Relaxed crystal structures

BiCuPtS3 (P212121), relaxed in HSE06:
{"group": "P2_12_12_1", "cell": {"a": 4.992, "b": 7.746, "c": 12.755}, "sites": [["Bi", "4a", 0.0655, 0.1194, 0.1279], ["Cu", "4a", 0.0236, 0.1182, 0.4371], ["Pt", "4a", 0.0037, 0.6308, 0.7502], ["S", "4a", 0.2268, 0.6331, 0.9114], ["S", "4a", 0.2268, 0.1279, 0.9098], ["S", "4a", 0.234, 0.38, 0.7061]]}

Bi2GeO4(SO4) (I-4), relaxed in HSE06:
{"group": "I-4", "cell": {"a": 5.045, "c": 11.645}, "sites": [["Ge", "2a", 0, 0, 0], ["S", "2c", 0, 0.5, 0.25], ["Bi", "2b", 0, 0, 0.5], ["Bi", "2d", 0, 0.5, 0.75], ["O", "8g", 0.2635, 0.1405, 0.0801], ["O", "8g", 0.8722, 0.7079, 0.3202]]}

BiSbO4 (C2/c), relaxed in HSE06:
{"group": "C2/c", "cell": {"a": 12.046, "b": 4.901, "c": 5.54, "beta": 103.7}, "sites": [["Sb", "4c", 0.25, 0.25, 0], ["Bi", "4e", 0, 0.267, 0.25], ["O", "8f", 0.1888, 0.0235, 0.6994], ["O", "8f", 0.0969, 0.4102, 0.9604]]}

BiInO2F2 (P21/c), relaxed in HSE06:
{"group": "P2_1/c", "cell": {"a": 10.923, "b": 5.481, "c": 5.493, "beta": 93.82}, "sites": [["In", "4e", 0.9112, 0.0304, 0.2429], ["Bi", "4e", 0.3847, 0.0068, 0.2282], ["O", "4e", 0.9767, 0.7466, 0.4967], ["O", "4e", 0.5001, 0.752, 0.492], ["F", "4e", 0.7858, 0.2044, 0.5092], ["F", "4e", 0.2671, 0.3641, 0.3287]]}

Bi2SbAsO8 (P-1), relaxed in HSE06:
{"group": "P-1", "cell": {"a": 6.315, "b": 4.777, "c": 5.375, "alpha": 90.63, "beta": 103.16, "gamma": 111.48}, "sites": [["As", "1e", 0.5, 0.5, 0], ["Sb", "1f", 0.5, 0, 0.5], ["Bi", "2i", -0.0053, 0.2521, 0.2432], ["O", "2i", 0.3768, 0.2346, 0.7004], ["O", "2i", 0.3877, 0.1751, 0.1827], ["O", "2i", 0.2127, 0.5175, 0.9644], ["O", "2i", 0.1814, 0.7009, 0.4447]]}

Bi3SbO8 (P-1), relaxed in HSE06:
{"group": "P-1", "cell": {"a": 6.634, "b": 4.996, "c": 5.634, "alpha": 89.35, "beta": 103.08, "gamma": 113.05}, "sites": [["Bi", "1e", 0.5, 0.5, 0], ["Sb", "1f", 0.5, 0, 0.5], ["Bi", "2i", -0.0018, 0.2718, 0.2532], ["O", "2i", 0.3741, 0.1987, 0.6925], ["O", "2i", 0.3646, 0.1477, 0.2023], ["O", "2i", 0.1804, 0.4957, 0.9584], ["O", "2i", 0.202, 0.6756, 0.4718]]}

BiSbO4 (Pnna), relaxed in HSE06:
{"group": "Pnna", "cell": {"a": 5.589, "b": 11.788, "c": 4.891}, "sites": [["Bi", "4c", 0.25, 0, 0.7305], ["Sb", "4d", 0.381, 0.25, 0.25], ["O", "8e", 0.1367, 0.3099, 0.5024], ["O", "8e", 0.4132, 0.0972, 0.4102]]}

BiSbO4 (P2/c), relaxed in r2SCAN:
{"group": "P2/c", "cell": {"a": 5.292, "b": 5.667, "c": 5.482, "beta": 97.57}, "sites": [["Bi", "2f", 0.5, 0.6967, 0.25], ["Sb", "2e", 0, 0.1609, 0.25], ["O", "4g", 0.2053, 0.9148, 0.47], ["O", "4g", 0.2527, 0.3933, 0.3811]]}

BiAsO4 (P21/m), relaxed in HSE06:
{"group": "P2_1/m", "cell": {"a": 5.215, "b": 7.245, "c": 4.921, "beta": 98.16}, "sites": [["Bi", "2e", 0.1492, 0.25, 0.1507], ["As", "2e", 0.615, 0.25, 0.6975], ["O", "2e", 0.3079, 0.25, 0.7743], ["O", "2e", 0.5701, 0.25, 0.3528], ["O", "4f", 0.796, 0.0715, 0.8319]]}

Bi2SnTeO8 (P-1), relaxed in HSE06:
{"group": "P-1", "cell": {"a": 6.493, "b": 4.926, "c": 5.559, "alpha": 90.74, "beta": 102.98, "gamma": 111.77}, "sites": [["Te", "1e", 0.5, 0.5, 0], ["Sn", "1f", 0.5, 0, 0.5], ["Bi", "2i", -0.0022, 0.2674, 0.2565], ["O", "2i", 0.3695, 0.2265, 0.7041], ["O", "2i", 0.3829, 0.18, 0.1873], ["O", "2i", 0.2073, 0.5294, 0.9697], ["O", "2i", 0.1802, 0.6955, 0.4527]]}
